Relaxed structures: Fm-3m Pd(110) on F-43m CuCl(110)

2 cells of Pd(110) on 1 of CuCl(110), with [001] along [1-10]; the film is strained by −3.3% and −3.3% in the plane and +4.6% along its normal. The learned potential PET-MAD placed the film on the substrate, for up to three pairs of terminations. DFT then relaxed up to 6 Å on each side of the interface, with the rest of the substrate held and the rest of the film rigid, and the same atoms of each slab alone.

The interface (12 Cl, 12 Cu and 18 Pd atoms), relaxed in r2SCAN+rVV10:
42
Lattice="3.7683 0 0 0 5.3291 0 0 0 48" pbc="T T F"
Cl 0.012 3.621 6.989
Cu 1.899 2.866 8.055
Cu 0.015 4.483 9.026
Cl 1.891 0.84 9.129
Cu 1.88 2.542 10.596
Cl 3.767 3.783 11.162
Cu 0 0 12.85
Cl 1.884 1.332 12.85
Cu 1.884 2.665 14.734
Cl 0 3.997 14.734
Cu 0 0 16.618
Cl 1.884 1.332 16.618
Cu 1.884 2.665 18.502
Cl 0 3.997 18.502
Cu 0 0 20.386
Cl 1.884 1.332 20.386
Cu 1.884 2.665 22.27
Cl 0 3.997 22.27
Cl 1.879 1.33 24.098
Cu 3.763 0.104 24.203
Cl 3.76 3.855 25.853
Cu 1.876 3.342 27.033
Cl 1.879 1.078 27.499
Cu 3.76 3.925 28.48
Pd 1.875 2.52 29.546
Pd 1.876 5.201 29.567
Pd 3.76 1.199 31.035
Pd 3.76 3.855 31.048
Pd 1.876 2.526 32.46
Pd 1.876 5.197 32.451
Pd 3.76 1.195 33.904
Pd 3.76 3.861 33.89
Pd 1.876 2.527 35.33
Pd 1.876 5.192 35.33
Pd 3.76 1.194 36.748
Pd 3.76 3.858 36.748
Pd 1.876 2.527 38.19
Pd 1.876 5.191 38.19
Pd 3.761 1.192 39.65
Pd 3.761 3.857 39.65
Pd 1.878 2.524 41.023
Pd 1.878 5.188 41.023

The slab of F-43m CuCl(110) alone (12 Cl and 12 Cu atoms), relaxed in r2SCAN+rVV10:
24
Lattice="3.7683 0 0 0 5.3291 0 0 0 34.56" pbc="T T F"
Cl 0.012 3.621 6.71
Cu 1.899 2.866 7.775
Cu 0.015 4.483 8.747
Cl 1.891 0.84 8.85
Cu 1.88 2.542 10.316
Cl 3.767 3.783 10.882
Cu 0 0 12.57
Cl 1.884 1.332 12.57
Cu 1.884 2.665 14.455
Cl 0 3.997 14.455
Cu 0 0 16.339
Cl 1.884 1.332 16.339
Cu 1.884 2.665 18.223
Cl 0 3.997 18.223
Cu 0 0 20.107
Cl 1.884 1.332 20.107
Cu 1.884 2.665 21.991
Cl 0 3.997 21.991
Cl 1.875 1.116 23.679
Cu 3.752 5.197 24.239
Cl 0.03 3.498 25.707
Cu 1.937 1.801 25.81
Cu 0.047 0.185 26.785
Cl 1.928 0.945 27.851

The strained slab of Fm-3m Pd(110) alone (18 Pd atoms), relaxed in r2SCAN+rVV10:
18
Lattice="3.7683 0 0 0 5.3291 0 0 0 25.6" pbc="T T F"
Pd 1.878 2.54 7.112
Pd 1.878 5.204 7.112
Pd 3.762 1.207 8.482
Pd 3.762 3.872 8.482
Pd 1.877 2.54 9.931
Pd 1.877 5.204 9.931
Pd 3.762 1.208 11.374
Pd 3.762 3.873 11.374
Pd 1.878 2.541 12.803
Pd 1.878 5.206 12.803
Pd 3.762 1.208 14.221
Pd 3.762 3.872 14.221
Pd 1.877 2.541 15.663
Pd 1.877 5.205 15.663
Pd 3.763 1.206 17.123
Pd 3.763 3.871 17.123
Pd 1.88 2.538 18.496
Pd 1.88 5.202 18.496
